Relaxed structures: I41/amd Sn(110) on Fm-3m NaI(100)

8 cells of Sn(110) on 5 of NaI(100), with [001] along [001]; the film is strained by +0.2% and −3.4% in the plane and +1.6% along its normal. The learned potential PET-MAD placed the film on the substrate, for up to three pairs of terminations. DFT then relaxed up to 6 Å on each side of the interface, with the rest of the substrate held and the rest of the film rigid, and the same atoms of each slab alone.

The interface (I30Na30Sn48), relaxed in r2SCAN+rVV10:
108
Lattice="4.512 4.512 0 -13.5359 9.0239 0 0 0 43.2" pbc="T T F"
I -4.506 4.511 6.635
I 0.006 4.511 6.635
I -13.53 9.023 6.635
I -9.018 9.023 6.635
I -4.506 9.023 6.635
Na -2.249 2.256 6.808
Na -6.761 6.768 6.808
Na -2.249 6.768 6.808
Na -11.272 11.28 6.808
Na -6.761 11.28 6.808
Na -4.5 4.517 9.845
Na 0.012 4.517 9.845
Na -13.524 9.028 9.845
Na -9.012 9.028 9.845
Na -4.5 9.028 9.845
I -2.253 2.257 9.911
I 2.259 2.257 9.911
I -6.765 6.769 9.911
I -2.253 6.769 9.911
I -6.765 11.281 9.911
I 0 0 13.068
Na -2.256 2.256 13.068
Na 2.256 2.256 13.068
I -4.512 4.512 13.068
I 0 4.512 13.068
Na -6.768 6.768 13.068
Na -2.256 6.768 13.068
I -9.024 9.024 13.068
I -4.512 9.024 13.068
Na -6.768 11.28 13.068
Na 0 0 16.258
I -2.256 2.256 16.258
I 2.256 2.256 16.258
Na -4.512 4.512 16.258
Na 0 4.512 16.258
I -6.768 6.768 16.258
I -2.256 6.768 16.258
Na -9.024 9.024 16.258
Na -4.512 9.024 16.258
I -6.768 11.28 16.258
I 0 0.005 19.418
Na -2.262 2.251 19.438
Na 2.257 2.261 19.414
I -0.012 4.513 19.433
I -9.024 9.02 19.427
I -4.511 9.022 19.448
Na -6.774 11.281 19.434
I -4.518 4.515 19.453
Na -6.772 6.77 19.461
Na -2.257 6.766 19.468
Na 0 0.007 22.578
I -2.253 2.23 22.616
I 2.258 2.262 22.565
Na -4.52 4.516 22.614
Na -0.011 4.5 22.596
Na -9.034 9.031 22.586
Na -4.52 9.028 22.605
I -6.792 11.301 22.608
I -6.791 6.788 22.665
I -2.249 6.758 22.68
Sn -1.16 4.43 26.145
Sn 2.738 2.763 26.234
Sn -5.116 6.086 26.165
Sn 1.021 6.729 26.225
Sn -9.081 7.822 26.173
Sn -2.906 8.421 26.203
Sn -13.023 9.502 26.159
Sn -6.83 10.041 26.206
Sn -1.108 1.97 28.119
Sn -2.779 5.93 28.118
Sn -6.76 7.578 28.134
Sn -5.085 3.702 28.216
Sn 1.109 4.261 28.193
Sn -10.696 9.304 28.153
Sn -4.516 9.88 28.202
Sn -8.434 11.587 28.157
Sn 1.583 1.93 30.379
Sn -2.36 3.636 30.365
Sn 3.843 4.192 30.393
Sn -6.313 5.341 30.396
Sn -0.109 5.878 30.413
Sn -10.27 7.011 30.392
Sn -4.038 7.575 30.387
Sn -8.003 9.25 30.387
Sn -0.165 3.216 32.486
Sn -4.113 4.908 32.486
Sn 2.091 5.472 32.486
Sn -8.061 6.6 32.486
Sn -1.857 7.164 32.486
Sn -12.009 8.292 32.486
Sn -5.805 8.856 32.486
Sn -9.753 10.548 32.486
Sn 0.67 1.234 34.633
Sn -3.278 2.925 34.633
Sn 2.926 3.49 34.633
Sn -1.022 5.181 34.633
Sn -4.97 6.873 34.633
Sn -8.918 8.566 34.633
Sn -2.714 9.13 34.633
Sn -6.662 10.822 34.633
Sn -1.301 2.088 36.672
Sn -5.249 3.78 36.672
Sn 0.955 4.345 36.672
Sn -2.993 6.037 36.672
Sn -6.941 7.729 36.672
Sn -10.889 9.42 36.672
Sn -4.685 9.984 36.672
Sn -8.633 11.676 36.672

The strained slab of I41/amd Sn(110) alone (Sn48), relaxed in r2SCAN+rVV10:
48
Lattice="4.512 4.512 0 -13.5359 9.0239 0 0 0 24" pbc="T T F"
Sn -1.192 4.424 6.72
Sn -5.14 6.115 6.72
Sn 1.064 6.68 6.72
Sn -9.09 7.805 6.72
Sn -2.884 8.371 6.72
Sn -13.038 9.497 6.72
Sn -6.834 10.061 6.72
Sn -10.782 11.753 6.72
Sn -1.114 1.979 8.694
Sn -5.062 3.67 8.694
Sn 1.143 4.235 8.694
Sn -2.807 5.926 8.694
Sn -6.757 7.615 8.694
Sn -10.704 9.308 8.693
Sn -4.501 9.871 8.694
Sn -8.448 11.564 8.693
Sn 1.573 1.912 10.92
Sn -2.373 3.607 10.92
Sn 3.829 4.169 10.92
Sn -6.319 5.302 10.92
Sn -0.117 5.863 10.92
Sn -10.268 6.992 10.92
Sn -4.063 7.558 10.92
Sn -8.012 9.248 10.92
Sn -0.168 3.213 13.017
Sn -4.116 4.905 13.017
Sn 2.088 5.469 13.017
Sn -8.064 6.597 13.017
Sn -1.86 7.161 13.017
Sn -12.012 8.289 13.017
Sn -5.808 8.853 13.017
Sn -9.756 10.545 13.017
Sn 0.667 1.23 15.164
Sn -3.281 2.922 15.164
Sn 2.923 3.486 15.164
Sn -1.025 5.178 15.164
Sn -4.973 6.87 15.164
Sn -8.921 8.562 15.164
Sn -2.717 9.126 15.164
Sn -6.665 10.818 15.164
Sn -1.304 2.085 17.203
Sn -5.252 3.777 17.203
Sn 0.952 4.341 17.203
Sn -2.996 6.033 17.203
Sn -6.944 7.725 17.203
Sn -10.892 9.417 17.203
Sn -4.688 9.981 17.203
Sn -8.636 11.673 17.203
